Relaxed surfaces of YScLiNaS3Se (R3m)

Miller indices refer to the conventional cell with roughly a = 3.9 Å, c = 39.0 Å. A slab's termination, or an adsorbate's site, needn't be the most stable one. Unless it was free, the lattice is the bulk crystal's, which may come from another functional.

A (10-17) slab (4 Li, 4 Na, 12 S, 4 Sc, 4 Se and 4 Y atoms), relaxed in r2SCAN with the first 16 atoms held:
32
Lattice="3.8948 0 0 -1.9474 15.4973 0 0 0 25.2527" pbc="T T F"
Li 0 6.828 10.556
S 1.947 8.494 10.878
Y 0 10.452 11.029
S 1.947 12.308 11.24
Na 0 14.568 11.213
S 0 1.098 11.323
Sc 1.947 2.896 11.568
Se 0 4.731 11.791
Li 1.947 8.541 13.461
S 0 10.207 13.784
Y 1.947 12.165 13.935
Na 0 0.784 14.118
S 0 14.021 14.146
S 1.947 2.811 14.229
Sc 0 4.609 14.474
Se 1.947 6.444 14.697
S 0 6.775 8.002
Li 1.947 5.232 8.162
Y 1.947 8.623 8.246
S 0 10.498 8.246
Na 1.947 12.853 8.364
S 0 14.894 8.417
Se 1.947 2.881 8.751
Sc 0 1.028 8.86
S 1.947 11.983 16.674
Y 0 13.979 16.804
Li 0 10.223 16.858
S 0 0.213 17.144
Na 1.947 2.41 17.118
S 0 4.486 17.058
Sc 1.947 6.335 17.267
Se 0 7.959 17.898

A (11-20) slab (6 Li, 6 Na, 18 S, 6 Sc, 6 Se and 6 Y atoms), relaxed in r2SCAN with the first 16 atoms held:
48
Lattice="6.7459 0 0 2.2486 13.3501 0 0 0 25.0369" pbc="T T F"
Y 6.746 0.109 11.545
S 2.249 1.6 11.545
Na 4.497 3.561 11.545
S 6.746 5.251 11.545
Sc 2.249 6.676 11.545
Se 4.497 8.144 11.545
Li 4.497 10.577 11.545
S 6.746 11.849 11.545
Y 3.373 0.109 13.492
S 5.622 1.6 13.492
Na 1.124 3.561 13.492
S 3.373 5.251 13.492
Sc 5.622 6.676 13.492
Se 7.87 8.144 13.492
Li 7.87 10.577 13.492
S 3.373 11.849 13.492
Se 4.248 7.848 7.408
S 2.208 1.463 7.525
Na 4.52 3.535 7.682
S 6.858 5.246 7.735
S 6.97 11.772 7.699
Li 5.964 9.579 7.797
Y 2.354 13.311 7.792
Sc 2.119 6.62 8.046
Y 3.4 0.054 9.42
S 5.651 1.581 9.48
Na 1.147 3.38 9.507
Sc 5.554 6.609 9.477
Se 7.693 8.268 9.6
S 3.418 11.827 9.646
S 3.341 5.192 9.656
Li 8 10.722 9.651
S 6.714 5.192 15.381
Se 4.32 8.268 15.437
Li 4.627 10.722 15.386
S 6.791 11.827 15.391
Na 4.52 3.38 15.53
Y 0.027 0.054 15.617
S 2.278 1.581 15.557
Sc 2.181 6.609 15.56
Sc 5.492 6.62 16.991
Li 2.591 9.579 17.24
Y 5.727 13.311 17.245
S 3.485 5.246 17.302
S 3.597 11.772 17.337
Na 1.147 3.535 17.355
S 5.581 1.463 17.512
Se 7.621 7.848 17.629

A (10-17) slab (8 Li, 8 Na, 24 S, 8 Sc, 8 Se and 8 Y atoms), relaxed in r2SCAN with the first 20 atoms held:
64
Lattice="3.8948 0 0 0 30.9946 0 0 0 26.9225" pbc="T T F"
Sc 1.947 2.896 11.568
Sc 0 18.393 11.568
Se 0 4.731 11.791
Se 1.947 20.229 11.791
Li 1.947 8.541 13.461
Li 0 24.038 13.461
S 0 10.207 13.784
S 1.947 25.704 13.784
Y 1.947 12.165 13.935
Y 0 27.662 13.935
Na 0 0.784 14.118
S 0 14.021 14.146
Na 1.947 16.281 14.118
S 1.947 29.518 14.146
S 1.947 2.811 14.229
S 0 18.308 14.229
Sc 0 4.609 14.474
Sc 1.947 20.106 14.474
Se 1.947 6.444 14.697
Se 0 21.942 14.697
S 0 6.979 7.822
S 1.947 22.261 8.039
Y 1.947 8.623 8.136
Li 0 20.725 8.191
S 0 10.659 8.279
Na 1.947 12.796 8.312
Y 0 24.117 8.269
S 1.947 25.983 8.273
Na 0 28.459 8.315
S 0 14.904 8.478
S 1.947 30.418 8.496
Se 0 18.373 8.818
Se 1.947 2.929 8.939
Sc 1.947 16.495 8.934
Sc 0 1.103 8.975
Li 0 6.633 10.177
Li 1.947 22.356 10.582
S 1.947 8.502 10.88
Y 0 10.421 10.912
S 0 23.983 10.909
Y 1.947 25.982 11.034
Na 0 14.449 11.233
S 0 27.806 11.211
Na 1.947 30.029 11.248
S 1.947 12.314 11.285
S 1.947 16.564 11.414
S 0 1.073 11.472
Li 0 10.249 16.181
S 0 27.508 16.692
S 1.947 11.835 16.781
Y 0 13.948 16.797
Li 1.947 25.712 16.801
Y 1.947 29.482 16.787
Na 1.947 2.344 17.058
Na 0 17.964 17.082
S 1.947 19.983 17.084
S 0 0.248 17.163
S 0 4.675 17.209
Sc 1.947 6.345 17.202
S 1.947 15.616 17.218
Sc 0 21.842 17.263
Se 0 8.237 17.85
Se 1.947 23.466 17.895
Li 1.947 9.705 18.217

A (1 0 -1 10) slab (4 Li, 4 Na, 12 S, 4 Sc, 4 Se and 4 Y atoms), relaxed in r2SCAN with the first 9 atoms held:
32
Lattice="3.8948 0 0 0 17.4538 0 0 0 25.2161" pbc="T T F"
Se 0 16.44 12.035
Sc 1.947 14.593 12.12
S 0 12.78 12.178
Na 1.947 10.763 12.406
S 0 8.538 12.81
Y 1.947 6.673 12.911
Li 1.947 3.02 13.047
S 0 4.717 13.088
Se 1.947 1.159 14.615
S 0 3.991 7.636
Y 1.947 2.222 7.927
S 0 0.317 8.036
Li 1.947 16.353 8.347
Se 1.947 14.158 9.406
S 1.947 10.668 9.589
Sc 0 12.323 9.749
Na 0 8.599 9.809
Y 0 4.581 10.233
S 1.947 6.437 10.217
Li 0 0.931 10.478
S 1.947 2.579 10.568
Sc 0 16.752 14.722
S 1.947 14.898 14.777
Na 0 12.722 14.966
Y 0 8.923 15.417
S 1.947 10.737 15.548
S 1.947 6.984 15.668
Li 0 5.233 15.844
Sc 1.947 1.6 17.138
S 0 17.154 17.351
Se 0 3.277 17.469
Na 1.947 15.381 17.47

A (10-14) slab (8 Li, 8 Na, 24 S, 8 Sc, 8 Se and 8 Y atoms), relaxed in r2SCAN with the first 26 atoms held:
64
Lattice="7.7895 0 0 0 14.0873 0 0 0 28.0859" pbc="T T F"
Li 0 10.741 11.803
Li 3.895 10.741 11.803
Sc 1.947 6.685 11.983
Sc 5.842 6.685 11.983
S 1.947 12.305 12.463
S 5.842 12.305 12.463
Se 0 8.435 12.58
Se 3.895 8.435 12.58
Y 0 0.103 13.014
Y 3.895 0.103 13.014
S 1.947 1.875 13.604
S 5.842 1.875 13.604
Na 0 4.093 14.043
Na 3.895 4.093 14.043
S 1.947 6.053 14.569
S 5.842 6.053 14.569
Li 1.947 11.818 15
Li 5.842 11.818 15
Sc 0 7.762 15.18
Sc 3.895 7.762 15.18
S 0 13.382 15.659
S 3.895 13.382 15.659
Se 1.947 9.512 15.777
Se 5.842 9.512 15.777
Y 1.947 1.18 16.211
Y 5.842 1.18 16.211
Na 0 2.244 7.765
S 1.926 3.971 8.244
S 5.864 3.971 8.244
Sc 0 5.437 9.031
Sc 3.895 5.363 8.998
Li 1.94 9.655 9.115
Li 5.85 9.655 9.115
Se 1.969 7.264 9.298
Se 5.821 7.264 9.298
S 0 11.189 9.282
S 3.895 11.172 9.283
Y 1.964 12.924 9.914
Y 5.825 12.924 9.914
S 0 0.68 10.228
S 3.895 0.654 10.309
Na 1.982 2.894 10.822
Na 5.808 2.894 10.822
S 3.895 4.927 11.444
S 0 4.933 11.457
S 0 2.98 16.745
S 3.895 2.971 16.737
Na 1.906 5.148 17.41
Na 5.884 5.148 17.41
S 0 7.184 17.715
S 3.895 7.132 17.783
Sc 1.917 8.943 18.273
Sc 5.872 8.943 18.273
Li 0 12.829 18.609
Li 3.895 12.753 18.673
S 1.933 0.402 18.826
S 5.856 0.402 18.826
Se 0 10.41 19.234
Y 3.895 2.309 19.34
Se 3.895 10.311 19.314
Y 0 2.39 19.364
S 1.978 3.919 20.084
S 5.812 3.919 20.084
Na 3.895 5.857 20.325

A (11-20) slab (12 Li, 12 Na, 36 S, 12 Sc, 12 Se and 12 Y atoms), relaxed in r2SCAN:
96
Lattice="13.4919 0 0 -4.4973 13.3501 0 0 0 26.9843" pbc="T T F"
S 6.765 11.936 7.497
Se 4.828 5.367 7.553
S 2.012 1.586 7.672
Li 2.778 3.915 7.678
S 9.064 7.83 7.741
Na 4.902 9.979 7.842
Y 8.926 13.343 7.847
Sc 7.052 6.604 8.188
Li 5.947 3.837 9.36
Se 1.416 5.216 9.373
Na 8.111 9.854 9.403
S 3.393 11.559 9.528
S -3.312 11.826 9.523
Y 3.302 0.234 9.578
Y 5.605 13.013 9.619
S 12.268 1.424 9.686
S 5.541 1.524 9.695
Li 0.906 2.796 9.658
Sc 10.26 6.891 9.748
S -1.05 8.061 9.728
S 5.771 8.055 9.737
Se 8.16 5.01 9.793
Sc 3.68 6.375 9.796
Na 1.124 9.745 9.794
Sc 0.136 6.583 11.409
S -0.074 11.756 11.393
Y 2.248 13.171 11.369
S 9.023 1.314 11.533
Li 11.087 2.655 11.542
Se 11.41 5.111 11.457
S 2.465 7.94 11.505
Na -2.131 9.809 11.545
S 6.79 11.601 11.526
S 2.196 1.497 11.626
Se 4.781 4.985 11.635
S 9.131 8.08 11.645
Na 4.532 9.812 11.589
Y 8.988 13.174 11.574
Li 4.518 2.532 11.674
Sc 6.993 6.597 11.687
S 5.656 1.336 13.492
S 12.326 1.401 13.492
Li 7.868 2.57 13.492
Li 1.014 2.711 13.492
Se 1.265 5.132 13.492
Se 8.138 5.071 13.492
Sc 3.455 6.543 13.492
Sc 10.416 6.583 13.492
S -0.918 7.975 13.492
S 5.76 7.973 13.492
Na 1.226 9.735 13.492
Na 7.927 9.801 13.492
S -3.349 11.66 13.492
S 3.307 11.652 13.492
Y -1.071 13.137 13.492
Y 5.555 13.098 13.492
Li 4.518 2.532 15.31
Se 4.781 4.985 15.349
Sc 6.993 6.597 15.297
S 9.131 8.08 15.339
S 2.196 1.497 15.358
Li 11.087 2.655 15.442
Na -2.131 9.809 15.439
Na 4.532 9.812 15.396
Y 8.988 13.174 15.41
S 9.023 1.314 15.451
Se 11.41 5.111 15.527
S 2.465 7.94 15.479
S 6.79 11.601 15.458
Sc 0.136 6.583 15.575
S -0.074 11.756 15.591
Y 2.248 13.171 15.616
Se 8.16 5.01 17.191
Sc 3.68 6.375 17.189
Sc 10.26 6.891 17.237
S 5.771 8.055 17.247
Na 1.124 9.745 17.191
S 12.268 1.424 17.298
S 5.541 1.524 17.289
Li 0.906 2.796 17.327
S -1.05 8.061 17.257
Y 3.302 0.234 17.406
Y 5.605 13.013 17.365
S 3.393 11.559 17.457
S -3.312 11.826 17.462
Li 5.947 3.837 17.624
Se 1.416 5.216 17.611
Na 8.111 9.854 17.581
Sc 7.052 6.604 18.796
Na 4.902 9.979 19.143
Y 8.926 13.343 19.137
S 9.064 7.83 19.244
S 2.012 1.586 19.312
Li 2.778 3.915 19.306
Se 4.828 5.367 19.431
S 6.765 11.936 19.487
